Relaxed structures: Ru(0001) on PbF2(111) (fluorite structure)

The metal film is strained to fit the substrate, and the learned potential PET-MAD placed it. DFT then relaxed the substrate's upper half and the film's two nearest planes, with the rest of the film rigid.

The substrate's slab alone (18 F and 9 Pb atoms), relaxed in r2SCAN+rVV10:
27
Lattice="-6.248 3.6073 0 -6.248 -3.6073 0 0 0 27.8833" pbc="T T F"
F -6.25 -1.204 5.5
F -2.084 -1.204 5.5
F -4.167 2.404 5.5
Pb -4.17 -2.408 6.155
Pb -6.252 1.2 6.155
Pb -2.087 1.2 6.155
F -8.332 -0.001 7.05
F -4.167 -0.001 7.05
F -0.001 -0.001 7.05
F -4.167 -2.406 8.611
F -6.25 1.201 8.611
F -2.085 1.201 8.611
Pb -8.331 0 9.525
Pb -4.165 0 9.525
Pb 0 0 9.525
F -6.25 -1.204 10.438
F -2.085 -1.204 10.438
F -4.167 2.403 10.438
F -8.334 -0.003 11.998
F -4.168 -0.003 11.998
F -6.251 3.604 11.998
Pb -6.252 -1.204 12.891
Pb -2.087 -1.204 12.891
Pb -4.169 2.403 12.891
F -10.417 1.199 13.55
F -6.252 1.199 13.55
F -2.086 1.199 13.55

The strained film alone (28 Ru atoms), relaxed in r2SCAN+rVV10:
28
Lattice="-6.248 3.6073 0 -6.248 -3.6073 0 0 0 27.8833" pbc="T T F"
Ru -6.267 -3.486 15.807
Ru -4.482 -1.424 15.807
Ru -7.16 -0.909 15.807
Ru -9.837 -0.394 15.807
Ru -2.697 0.637 15.807
Ru -5.374 1.152 15.807
Ru -8.052 1.668 15.807
Ru -5.969 -1.94 17.843
Ru -8.647 -1.425 17.843
Ru -1.506 -0.394 17.843
Ru -4.184 0.121 17.843
Ru -6.862 0.636 17.843
Ru -9.539 1.152 17.843
Ru -5.077 2.698 17.843
Ru -6.265 -3.481 19.953
Ru -4.48 -1.419 19.953
Ru -7.157 -0.904 19.953
Ru -9.835 -0.389 19.953
Ru -2.694 0.642 19.953
Ru -5.372 1.157 19.953
Ru -8.05 1.672 19.953
Ru -5.967 -1.935 22.081
Ru -8.645 -1.419 22.081
Ru -1.504 -0.389 22.081
Ru -4.182 0.126 22.081
Ru -6.86 0.642 22.081
Ru -9.537 1.157 22.081
Ru -5.075 2.703 22.081
